Relaxed structures: In0.25Ga0.75As/In0.375Al0.4375Ga0.1875As on In0.25Al0.75As(001)

Each layer is strained to the substrate's lattice, and an alloy is one quasirandom cell.

Bulk In0.375Al0.4375Ga0.1875As, strained in its (001) plane (7 Al, 16 As, 3 Ga and 6 In atoms), relaxed in r2SCAN+rVV10:
32
Lattice="8.1614 0 0 0 8.1614 0 0 0 11.7323" pbc="T T T"
In 0.028 0.002 0.786
Al 4.049 0.005 0.784
In 0.029 4.076 0.784
In 4.051 4.079 0.783
As 2.148 8.156 2.308
As 6.014 8.159 2.264
As 2.04 4.08 2.421
As 6.12 4.081 2.376
Ga 2.07 2.006 3.718
Ga 6.086 2.008 3.716
Al 2.068 6.15 3.723
Al 6.086 6.151 3.718
As 0.009 6.232 5.047
As 0.011 1.936 5.054
As 4.063 2.038 5.161
As 4.063 6.121 5.157
Al 0.038 0.001 6.545
In 0.046 4.083 6.548
Al 4.049 8.159 6.549
Al 4.044 4.081 6.554
As 6.125 0.003 7.834
As 6.018 4.083 7.947
As 2.046 8.157 8.014
As 2.154 4.084 8.125
Ga 2.077 2.008 9.48
In 6.088 2.005 9.48
Al 2.074 6.152 9.489
In 6.086 6.16 9.485
As 0.095 2.039 10.907
As 0.095 6.12 10.911
As 3.987 1.936 11.021
As 3.981 6.232 11.027

A superlattice of the two layers (10 Al, 48 As, 22 Ga and 16 In atoms), relaxed in r2SCAN:
96
Lattice="8.1614 0 0 0 8.1614 0 0 0 34.855" pbc="T T T"
Ga 8.109 4.078 0.638
Ga 4.138 0.004 0.699
In 8.108 0 0.692
Ga 4.126 4.081 0.69
As 2.024 4.076 1.959
As 2.137 0.003 2.06
As 6.128 4.071 2.154
As 6.032 0.01 2.257
In 2.048 2.068 3.602
Ga 6.105 2.061 3.629
In 2.05 6.093 3.594
Ga 6.105 6.101 3.585
As 8.071 2.041 5.1
As 4.164 2.053 5.121
As 4.185 6.104 5.083
As 8.052 6.119 5.061
Ga 4.127 4.096 6.472
Ga 8.107 4.098 6.466
Ga 4.129 8.141 6.473
Ga 8.109 8.142 6.468
As 2.046 4.165 7.77
As 2.036 8.069 7.797
As 6.122 -0.001 7.928
As 6.107 4.08 7.903
In 2.056 2.052 9.292
Ga 6.108 2.058 9.298
Ga 2.054 6.099 9.27
Ga 6.111 6.103 9.29
As 8.153 6.026 10.642
As 8.055 2.138 10.737
As 4.096 6.118 10.705
As 4.189 2.038 10.797
Ga 4.125 4.1 12.142
Ga 4.14 8.137 12.143
Ga 8.103 4.107 12.172
In 8.109 8.137 12.16
As 2.05 4.086 13.45
As 2.148 8.159 13.512
As 6.09 4.105 13.651
As 6.021 8.139 13.713
Ga 6.075 2.047 15.064
In 2.079 2.054 15.069
In 2.08 6.11 15.08
Ga 6.074 6.115 15.106
As 8.057 2.042 16.482
As 8.065 6.115 16.504
As 4.181 1.975 16.614
As 4.173 6.19 16.638
Al 4.127 0.01 18.074
In 8.115 0.005 18.097
In 8.11 4.071 18.103
In 4.125 4.075 18.15
As 2.15 8.159 19.529
As 6.006 8.157 19.645
As 2.025 4.076 19.671
As 6.131 4.077 19.789
Ga 2.067 1.999 20.981
Al 2.067 6.155 20.976
Ga 6.087 1.999 21.081
Al 6.089 6.155 21.081
As 0.034 1.932 22.364
As 0.036 6.236 22.35
As 4.037 2.036 22.467
As 4.036 6.122 22.458
In 0.061 4.085 23.849
Al 0.051 8.16 23.844
Al 4.036 8.158 23.846
Al 4.032 4.081 23.852
As 6.125 0.003 25.112
As 6.017 4.084 25.235
As 2.045 8.156 25.311
As 2.158 4.084 25.432
Ga 2.075 2 26.768
In 6.089 2 26.768
Al 2.072 6.159 26.776
In 6.085 6.167 26.772
As 0.101 2.036 28.194
As 0.099 6.127 28.194
As 3.981 1.914 28.303
As 3.973 6.26 28.307
In 4.039 4.084 29.738
In 0.045 0.003 29.808
Al 4.034 0.007 29.834
In 0.053 4.081 29.792
As 6.03 0.001 31.271
As 6.1 4.088 31.304
As 2.075 4.089 31.423
As 2.133 8.16 31.386
Ga 6.089 2.047 32.663
Al 6.09 6.122 32.671
Ga 2.078 2.045 32.767
Al 2.077 6.123 32.776
As 8.126 2.11 34.034
As 8.125 6.047 34.032
As 4.125 2.041 34.154
As 4.126 6.126 34.156
